Relaxed structures from a DFT study of a free-standing (001) film of 6 cation layers cut from polar orthorhombic (Pca21) HfO2; polar axis c, 1×2 cell, with 2 × (OH⁻ added on the positive face and H⁺ added on the negative face), doped with 1 Al for Hf and 1 F for O per 52 Å² cell

They can include metastable forms, forms that only their symmetry keeps from distorting, and reference structures, such as a clean host or a free molecule. Many lattices were held, and may come from another functional. Learned potentials proposed many of the starting structures, and made any amorphous part.

A film (1 Al, 1 F, 4 H, 23 Hf and 49 O atoms), relaxed in r2SCAN+rVV10:
78
Lattice="5.0147 0 0 0 10.4495 0 0 0 30.4" pbc="T T F"
H 1.506 1.888 7.013
O 2.127 1.255 7.403
H 3.44 4.729 7.406
O 2.678 4.11 7.453
O 4.637 5.944 8.081
O 0.577 8.566 8.153
O 0.271 3.177 8.294
O 4.349 0.567 8.693
Hf 3.505 2.415 8.699
Hf 1.17 4.865 8.75
Hf 1.162 10.37 8.786
Hf 4.025 7.649 8.895
O 2.347 6.467 9.735
O 2.752 9.117 9.757
O 2.155 1.301 10.002
O 2.668 3.832 9.987
O 0.399 4.594 10.678
O 4.683 7.161 10.677
O 0.456 9.762 10.726
O 4.49 2.071 10.806
Hf 3.687 0.221 11.111
Hf 1.49 8.016 11.149
Hf 3.607 5.323 11.204
Hf 1.3 2.756 11.292
O 2.321 6.557 12.38
O 2.81 9.161 12.366
O 2.293 1.307 12.471
O 2.717 3.952 12.481
O 4.638 0.607 13.097
O 4.617 5.83 13.083
O 0.49 8.424 13.086
O 0.425 3.236 13.183
Hf 3.687 2.37 13.709
Hf 1.345 5.034 13.737
Hf 3.74 7.637 13.68
Hf 1.37 10.224 13.68
O 2.334 6.452 14.926
O 2.771 9.05 14.945
O 2.316 1.196 14.97
O 2.755 3.819 14.961
O 4.676 7.134 15.546
O 4.648 1.907 15.599
O 0.432 4.541 15.616
O 0.421 9.751 15.572
Hf 3.701 0.135 16.217
Hf 1.388 2.742 16.205
Hf 3.68 5.369 16.194
Hf 1.383 7.986 16.198
O 2.314 6.564 17.447
O 2.343 1.344 17.482
O 2.744 3.949 17.459
O 2.758 9.183 17.508
O 4.627 5.87 18.05
O 4.671 0.624 18.118
O 0.414 3.234 18.076
O 0.422 8.466 18.067
Hf 3.722 2.393 18.724
Hf 1.316 5.024 18.673
Hf 3.718 7.636 18.753
Hf 1.38 10.234 18.766
O 2.732 3.862 19.907
O 2.246 6.438 19.924
O 2.348 1.243 19.986
O 2.722 9.015 20.087
O 0.274 4.459 20.614
O 4.712 7.08 20.55
O 0.417 9.582 20.569
O 4.735 1.833 20.692
Al 1.286 7.902 20.824
Hf 3.741 0.105 21.189
Hf 1.522 2.854 21.227
Hf 3.526 5.387 21.176
O 2.167 7.223 22.243
O 2.28 1.284 22.439
O 2.553 4.17 22.388
F 3.93 9.734 22.938
H 2.474 7.77 22.972
H 2.429 1.303 23.387

A film (1 Al, 1 F, 4 H, 23 Hf and 49 O atoms), relaxed in r2SCAN+rVV10:
78
Lattice="5.0147 0 0 0 10.4495 0 0 0 30.4" pbc="T T F"
H 1.461 1.935 7.016
O 2.085 1.3 7.4
H 3.398 4.773 7.405
O 2.636 4.154 7.452
O 4.595 5.988 8.083
O 0.541 8.606 8.156
O 0.231 3.222 8.296
O 4.309 0.61 8.683
Hf 3.464 2.457 8.696
Hf 1.13 4.91 8.751
Hf 1.121 10.414 8.784
Hf 3.986 7.695 8.898
O 2.307 6.512 9.742
O 2.713 9.161 9.761
O 2.116 1.344 9.998
O 2.629 3.876 9.986
O 0.358 4.638 10.679
O 4.644 7.204 10.678
O 0.416 9.806 10.725
O 4.451 2.111 10.803
Hf 3.645 0.264 11.112
Hf 3.568 5.369 11.206
Hf 1.45 8.06 11.152
Hf 1.261 2.8 11.289
O 2.281 6.602 12.391
O 2.769 9.204 12.373
O 2.253 1.349 12.463
O 2.678 3.996 12.478
O 4.598 0.65 13.095
O 4.577 5.875 13.087
O 0.443 8.465 13.081
O 0.389 3.282 13.181
Hf 3.647 2.417 13.702
Hf 1.308 5.08 13.738
Hf 3.7 7.678 13.69
Hf 1.325 10.263 13.678
O 2.274 1.239 14.949
O 2.72 3.868 14.958
O 2.293 6.494 14.952
O 2.724 9.084 14.956
O 4.603 1.952 15.59
O 0.387 4.588 15.603
O 4.64 7.18 15.557
O 0.38 9.781 15.568
Hf 3.65 0.169 16.199
Hf 1.349 2.79 16.186
Hf 3.652 5.418 16.209
Hf 1.341 8.026 16.224
O 2.296 1.383 17.445
O 2.715 4.005 17.453
O 2.286 6.616 17.498
O 2.713 9.224 17.54
O 4.651 0.667 18.032
O 0.403 3.302 18.049
O 4.607 5.91 18.079
O 0.368 8.497 18.094
Hf 3.72 2.432 18.644
Hf 1.302 5.069 18.713
Hf 3.666 7.668 18.811
Hf 1.312 10.273 18.763
O 2.414 1.229 19.904
O 2.709 3.824 19.888
O 2.282 6.415 20.011
O 2.706 9.111 20.167
O 4.764 1.84 20.538
O 0.225 9.745 20.543
O 4.688 7.031 20.579
O 0.337 4.422 20.669
Al 3.752 0.297 20.827
Hf 1.556 2.715 21.165
Hf 3.533 5.24 21.221
Hf 1.252 8.024 21.243
O 2.722 0.859 22.243
O 2.621 3.892 22.393
O 2.608 6.79 22.429
F 0.698 8.513 23.032
H 2.99 0.866 23.165
H 2.508 6.812 23.384

A film (1 Al, 1 F, 4 H, 23 Hf and 49 O atoms), relaxed in r2SCAN+rVV10:
78
Lattice="5.0147 0 0 0 10.4495 0 0 0 30.4" pbc="T T F"
H 1.538 1.947 6.996
O 2.149 1.327 7.42
O 2.671 4.181 7.449
H 3.429 4.801 7.368
O 4.663 6.035 7.979
O 0.558 8.705 8.096
O 0.251 3.252 8.269
Hf 3.487 2.506 8.708
Hf 1.146 4.946 8.713
Hf 1.173 0.008 8.822
O 4.354 0.679 8.812
Hf 4.061 7.718 8.856
O 2.391 6.517 9.673
O 2.769 9.183 9.734
O 2.145 1.416 10.028
O 2.648 3.914 9.99
O 0.387 4.683 10.634
O 4.792 7.189 10.581
O 0.485 9.839 10.747
O 4.482 2.214 10.907
Hf 3.713 0.329 11.098
Hf 3.585 5.367 11.13
Hf 1.549 8.078 11.129
Hf 1.303 2.901 11.359
O 2.685 6.798 12.25
O 2.815 9.321 12.366
O 2.3 1.431 12.481
O 2.681 4.173 12.553
O 0.52 8.414 13.034
O 4.654 0.671 13.074
F 4.994 5.833 13.139
O 0.444 3.366 13.256
Hf 1.368 10.275 13.628
Hf 3.709 2.439 13.687
Hf 3.768 7.721 13.688
Al 1.383 4.802 14.006
O 2.297 6.295 14.758
O 2.745 9.006 14.926
O 2.308 1.162 14.953
O 2.686 3.768 14.975
O 4.621 1.886 15.546
O 4.621 7.065 15.484
O 0.385 9.694 15.467
O 0.41 4.521 15.649
Hf 1.341 7.885 16.091
Hf 3.695 0.1 16.165
Hf 1.337 2.684 16.209
Hf 3.632 5.333 16.169
O 2.317 1.289 17.446
O 2.287 6.532 17.384
O 2.728 3.9 17.457
O 2.754 9.14 17.541
O 0.356 8.381 17.833
O 4.696 0.66 17.941
O 0.367 3.2 18.089
O 4.577 5.883 18.099
Hf 1.29 5.007 18.623
Hf 1.303 10.145 18.64
Hf 3.665 2.324 18.682
Hf 3.706 7.649 18.813
O 2.27 1.135 19.942
O 2.619 3.732 19.891
O 2.208 6.314 19.91
O 4.882 9.377 19.952
O 2.398 9.007 20.286
O 4.675 1.663 20.669
O 0.167 4.318 20.671
O 4.517 6.934 20.685
Hf 3.694 0.002 21.22
Hf 1.422 2.707 21.177
Hf 3.377 5.199 21.175
Hf 0.893 8.11 21.373
O 2.451 3.931 22.41
O 2.242 1.054 22.456
O 2.181 6.818 22.465
O 4.824 9.339 22.484
H 2.323 1.192 23.404
H 2.049 6.538 23.375

A film (1 Al, 1 F, 4 H, 23 Hf and 49 O atoms), relaxed in r2SCAN+rVV10:
78
Lattice="5.0147 0 0 0 10.4495 0 0 0 30.9" pbc="T T F"
H 1.215 1.743 7.015
O 1.759 1.282 7.665
O 2.216 4.325 7.733
H 2.976 4.94 7.687
O 4.867 8.922 8.151
O 4.782 3.377 8.505
O 4.315 6.167 8.597
Hf 3.01 2.589 8.844
Hf 0.752 10.388 9.064
Hf 0.751 4.981 9.151
O 4.058 0.943 9.34
Hf 3.774 7.907 9.466
O 2.276 9.233 9.912
O 2.024 6.573 10.127
O 1.776 1.423 10.328
O 2.383 3.879 10.29
O 4.873 9.461 10.785
O 0.063 4.494 11.048
O 4.401 7.066 11.196
Hf 3.276 0.309 11.312
Hf 3.265 5.382 11.459
Hf 1.136 2.83 11.814
Hf 1.158 7.967 11.759
O 4.396 1.871 11.911
O 2.449 9.319 12.529
O 2.7 3.955 12.843
O 2.03 6.407 12.759
O 2.134 1.321 12.887
O 0.288 8.412 13.578
O 0.416 3.416 13.706
F 4.57 5.948 13.703
Hf 3.742 2.315 14.053
O 4.601 0.487 14.155
Hf 1.434 10.178 14.192
Hf 1.537 5.037 14.285
Al 4.065 7.599 14.61
O 2.909 3.837 15.35
O 2.682 6.472 15.336
O 3.011 8.972 15.259
O 2.375 1.23 15.367
O 4.994 7.054 16.03
O 4.734 2.049 16.125
O 0.731 9.689 16.142
O 0.682 4.581 16.173
Hf 3.958 0.172 16.481
Hf 1.544 2.706 16.675
Hf 3.898 5.321 16.723
Hf 1.695 7.923 16.663
O 2.566 1.268 17.847
O 2.964 3.881 17.9
O 2.576 6.508 17.918
O 3.072 9.138 17.946
O 4.949 0.64 18.367
O 0.697 8.319 18.418
O 0.643 3.198 18.59
O 4.837 5.853 18.614
Hf 3.926 2.288 19.091
Hf 1.58 10.156 19.051
Hf 1.554 5.001 19.156
Hf 3.99 7.671 19.322
O 2.945 3.732 20.346
O 2.559 1.135 20.369
O 2.502 6.319 20.422
O 0.186 9.425 20.434
O 2.717 9.01 20.721
O 4.963 1.687 21.132
O 0.497 4.348 21.133
O 4.82 6.954 21.168
Hf 1.728 2.705 21.622
Hf 3.689 5.199 21.649
Hf 4 0.019 21.68
Hf 1.205 8.134 21.834
O 2.52 1.057 22.899
O 2.76 3.923 22.865
O 2.485 6.855 22.947
O 0.107 9.353 22.95
H 2.588 1.196 23.847
H 2.406 6.66 23.885

A film (1 Al, 1 F, 4 H, 23 Hf and 49 O atoms), relaxed in r2SCAN+rVV10:
78
Lattice="5.0147 0 0 0 10.4495 0 0 0 30.8" pbc="T T F"
H 1.315 1.876 6.995
O 1.853 1.398 7.638
H 3.105 5.054 7.711
O 2.343 4.435 7.754
O 4.945 9.006 8.078
O 4.472 6.245 8.472
O 4.914 3.455 8.552
Hf 3.119 2.708 8.849
Hf 0.829 0.023 8.985
Hf 0.878 5.084 9.17
O 4.126 1.003 9.272
Hf 3.857 7.937 9.36
O 2.351 9.286 9.849
O 2.164 6.645 10.099
O 1.843 1.487 10.279
O 2.522 3.96 10.327
O 4.968 9.551 10.724
O 0.187 4.556 11.058
O 4.542 7.127 11.059
Hf 3.356 0.359 11.214
Hf 3.444 5.47 11.619
Hf 1.269 8.034 11.617
Hf 1.193 2.87 11.748
O 4.405 1.959 11.839
O 2.598 9.332 12.465
O 2.058 6.515 12.714
O 2.172 1.312 12.836
O 2.663 3.986 12.858
O 4.536 5.94 13.528
O 0.346 8.505 13.483
O 0.445 3.348 13.691
F 4.635 0.497 13.871
Hf 3.69 2.435 13.991
Hf 1.563 10.123 14.085
Hf 1.335 5.156 14.174
Al 4.078 7.52 14.401
O 3.03 8.972 15.147
O 2.454 1.183 15.292
O 2.859 3.825 15.319
O 2.592 6.476 15.272
O 4.764 1.943 15.939
O 4.944 7.058 15.917
O 0.687 9.718 15.988
O 0.611 4.575 16.126
Hf 3.916 0.14 16.498
Hf 1.633 7.929 16.548
Hf 1.509 2.715 16.567
Hf 3.817 5.335 16.604
O 2.515 1.289 17.784
O 2.915 3.895 17.836
O 2.508 6.531 17.838
O 2.994 9.146 17.875
O 4.888 0.653 18.31
O 0.607 8.352 18.296
O 0.576 3.192 18.487
O 4.77 5.869 18.533
Hf 3.859 2.32 19.04
Hf 1.516 10.157 18.994
Hf 1.484 5.004 19.051
Hf 3.925 7.656 19.231
O 2.483 1.14 20.304
O 2.851 3.736 20.277
O 2.413 6.317 20.34
O 0.109 9.416 20.352
O 2.636 9.012 20.644
O 4.885 1.684 21.059
O 0.401 4.336 21.051
O 4.736 6.953 21.089
Hf 3.921 0.014 21.604
Hf 1.643 2.708 21.555
Hf 3.601 5.204 21.573
Hf 1.127 8.126 21.753
O 2.447 1.055 22.828
O 2.671 3.93 22.794
O 2.408 6.853 22.87
O 0.033 9.349 22.871
H 2.51 1.183 23.778
H 2.322 6.649 23.805

A film (1 Al, 1 F, 4 H, 23 Hf and 49 O atoms), relaxed in r2SCAN+rVV10:
78
Lattice="5.0147 0 0 0 10.4495 0 0 0 30.4" pbc="T T F"
H 1.465 1.93 7.022
O 2.115 1.293 7.363
O 2.664 4.222 7.421
H 3.413 4.852 7.398
O 0.245 3.288 8.193
O 4.611 6.14 8.269
F 0.161 8.588 8.29
O 4.426 0.647 8.635
Hf 3.517 2.489 8.628
Hf 1.132 4.976 8.725
Hf 1.212 10.389 8.766
Al 3.873 7.547 9.122
O 2.751 9.014 9.546
O 2.364 6.521 9.705
O 2.169 1.301 9.922
O 2.663 3.859 9.934
O 4.503 2.113 10.734
O 0.426 4.633 10.653
O 4.614 7.253 10.732
O 0.526 9.81 10.666
Hf 3.736 0.243 11.033
Hf 3.632 5.363 11.15
Hf 1.46 8.001 11.105
Hf 1.32 2.789 11.24
O 2.312 6.565 12.342
O 2.829 9.189 12.26
O 2.333 1.335 12.383
O 2.74 3.979 12.428
O 4.674 0.638 12.988
O 4.631 5.833 13.035
O 0.529 8.452 13.046
O 0.458 3.259 13.127
Hf 3.705 2.407 13.634
Hf 3.77 7.649 13.588
Hf 1.407 10.257 13.594
Hf 1.369 5.06 13.691
O 2.349 1.225 14.885
O 2.778 3.845 14.918
O 2.381 6.465 14.873
O 2.825 9.073 14.871
O 4.726 7.133 15.435
O 4.681 1.933 15.482
O 0.472 9.79 15.472
O 0.458 4.576 15.592
Hf 3.745 0.16 16.12
Hf 1.396 2.77 16.143
Hf 1.407 7.996 16.097
Hf 3.708 5.419 16.165
O 2.371 1.372 17.389
O 2.771 3.981 17.417
O 2.353 6.619 17.408
O 2.804 9.221 17.513
O 0.401 8.459 17.831
O 4.742 0.733 17.909
O 0.416 3.281 18.031
O 4.644 5.953 18.069
Hf 3.72 2.4 18.633
Hf 1.351 5.078 18.615
Hf 1.354 10.234 18.609
Hf 3.751 7.721 18.797
O 2.332 1.213 19.902
O 2.691 3.806 19.86
O 2.268 6.383 19.912
O 4.958 9.469 19.941
O 2.469 9.08 20.255
O 4.737 1.744 20.642
O 0.239 4.395 20.627
O 4.585 7.011 20.657
Hf 1.489 2.778 21.144
Hf 3.761 0.08 21.193
Hf 3.447 5.271 21.155
Hf 0.959 8.19 21.348
O 2.297 1.129 22.423
O 2.518 4 22.381
O 2.249 6.906 22.449
O 4.882 9.412 22.462
H 2.38 1.273 23.369
H 2.152 6.678 23.378

A film (1 Al, 1 F, 4 H, 23 Hf and 49 O atoms), relaxed in r2SCAN+rVV10:
78
Lattice="5.0147 0 0 0 10.4495 0 0 0 30.5" pbc="T T F"
H 1.595 1.768 7.005
O 2.24 1.226 7.479
O 2.724 4.23 7.553
H 3.46 4.885 7.566
O 0.298 3.299 8.324
F 4.589 0.714 8.365
O 4.603 6.09 8.425
O 0.387 8.588 8.554
Hf 3.54 2.547 8.717
Hf 1.166 5.004 8.854
Hf 1.361 10.234 8.873
Al 4.042 7.616 9.221
O 2.925 9.115 9.728
O 2.4 6.573 9.823
O 2.321 1.288 10.019
O 2.704 3.87 10.049
O 4.613 2.022 10.665
O 0.451 4.627 10.778
O 0.576 9.908 10.796
O 4.633 7.259 10.899
Hf 1.469 8.027 11.174
Hf 3.751 0.238 11.251
Hf 1.356 2.772 11.309
Hf 3.652 5.4 11.252
O 2.298 6.582 12.443
O 2.815 9.187 12.412
O 2.353 1.361 12.514
O 2.759 3.988 12.53
O 4.674 0.674 13.133
O 0.451 3.257 13.189
O 4.618 5.839 13.164
O 0.508 8.482 13.156
Hf 3.761 7.653 13.702
Hf 1.404 10.261 13.726
Hf 3.703 2.451 13.781
Hf 1.367 5.062 13.773
O 2.34 1.241 15.014
O 2.757 3.865 15.035
O 2.362 6.471 14.982
O 2.816 9.085 14.998
O 4.67 1.954 15.616
O 4.709 7.151 15.559
O 0.462 9.805 15.595
O 0.435 4.577 15.682
Hf 3.734 0.174 16.246
Hf 1.397 8.005 16.215
Hf 1.386 2.788 16.269
Hf 3.7 5.437 16.275
O 2.362 1.386 17.515
O 2.762 3.998 17.534
O 2.345 6.634 17.525
O 2.797 9.236 17.637
O 4.734 0.748 18.033
O 0.395 8.474 17.952
O 0.407 3.301 18.151
O 4.638 5.968 18.181
Hf 1.344 5.096 18.735
Hf 1.347 10.248 18.732
Hf 3.712 2.416 18.753
Hf 3.745 7.735 18.914
O 2.325 1.23 20.025
O 2.684 3.822 19.98
O 2.264 6.4 20.03
O 4.949 9.486 20.062
O 2.46 9.097 20.377
O 0.233 4.412 20.747
O 4.73 1.762 20.763
O 4.58 7.026 20.775
Hf 3.752 0.097 21.314
Hf 1.482 2.794 21.265
Hf 3.44 5.288 21.275
Hf 0.95 8.207 21.469
O 2.289 1.146 22.546
O 2.511 4.017 22.502
O 2.242 6.922 22.568
O 4.873 9.429 22.584
H 2.371 1.289 23.492
H 2.142 6.689 23.495

A film (1 Al, 1 F, 4 H, 23 Hf and 49 O atoms), relaxed in r2SCAN+rVV10:
78
Lattice="5.0147 0 0 0 10.4495 0 0 0 30.4" pbc="T T F"
H 1.525 1.843 6.982
H 3.462 4.683 7.233
O 2.166 1.252 7.401
O 2.662 4.168 7.399
O 0.212 3.428 8.196
F 4.641 6.157 8.286
O 4.488 0.675 8.591
O 0.421 8.498 8.571
Hf 3.552 2.427 8.661
Hf 1.286 4.951 8.793
Hf 1.211 10.304 8.804
Al 3.99 7.723 9.249
O 2.488 6.566 9.668
O 2.888 9.121 9.741
O 2.683 3.885 9.941
O 2.21 1.326 9.965
O 4.524 2.13 10.731
O 0.453 4.66 10.656
O 4.658 7.206 10.82
O 0.566 9.906 10.809
Hf 3.728 0.26 11.121
Hf 1.47 8.063 11.097
Hf 3.656 5.38 11.227
Hf 1.331 2.779 11.27
O 2.298 6.586 12.344
O 2.83 9.199 12.347
O 2.332 1.358 12.441
O 2.733 3.986 12.459
O 4.657 0.669 13.073
O 0.443 3.278 13.144
O 4.607 5.834 13.099
O 0.519 8.461 13.091
Hf 3.756 7.674 13.632
Hf 1.391 10.263 13.641
Hf 3.698 2.431 13.7
Hf 1.362 5.075 13.724
O 2.33 1.244 14.938
O 2.365 6.483 14.904
O 2.811 9.089 14.929
O 2.759 3.87 14.958
O 4.661 1.961 15.545
O 4.709 7.153 15.484
O 0.457 9.807 15.521
O 0.442 4.591 15.624
Hf 1.392 8.013 16.143
Hf 3.729 0.178 16.17
Hf 1.384 2.788 16.193
Hf 3.697 5.44 16.204
O 2.358 1.389 17.441
O 2.341 6.635 17.447
O 2.76 3.999 17.458
O 2.793 9.24 17.565
O 0.392 8.476 17.88
O 4.73 0.75 17.959
O 0.405 3.302 18.078
O 4.633 5.972 18.11
Hf 3.709 2.418 18.679
Hf 1.34 5.098 18.658
Hf 1.342 10.252 18.659
Hf 3.74 7.739 18.842
O 2.68 3.825 19.905
O 2.321 1.233 19.951
O 2.26 6.403 19.953
O 4.944 9.488 19.989
O 2.455 9.1 20.305
O 4.726 1.764 20.689
O 0.228 4.415 20.673
O 4.574 7.03 20.703
Hf 3.747 0.101 21.242
Hf 1.477 2.798 21.191
Hf 3.436 5.291 21.199
Hf 0.945 8.211 21.397
O 2.507 4.02 22.427
O 2.284 1.15 22.471
O 2.236 6.923 22.493
O 4.869 9.433 22.511
H 2.367 1.295 23.418
H 2.133 6.684 23.418
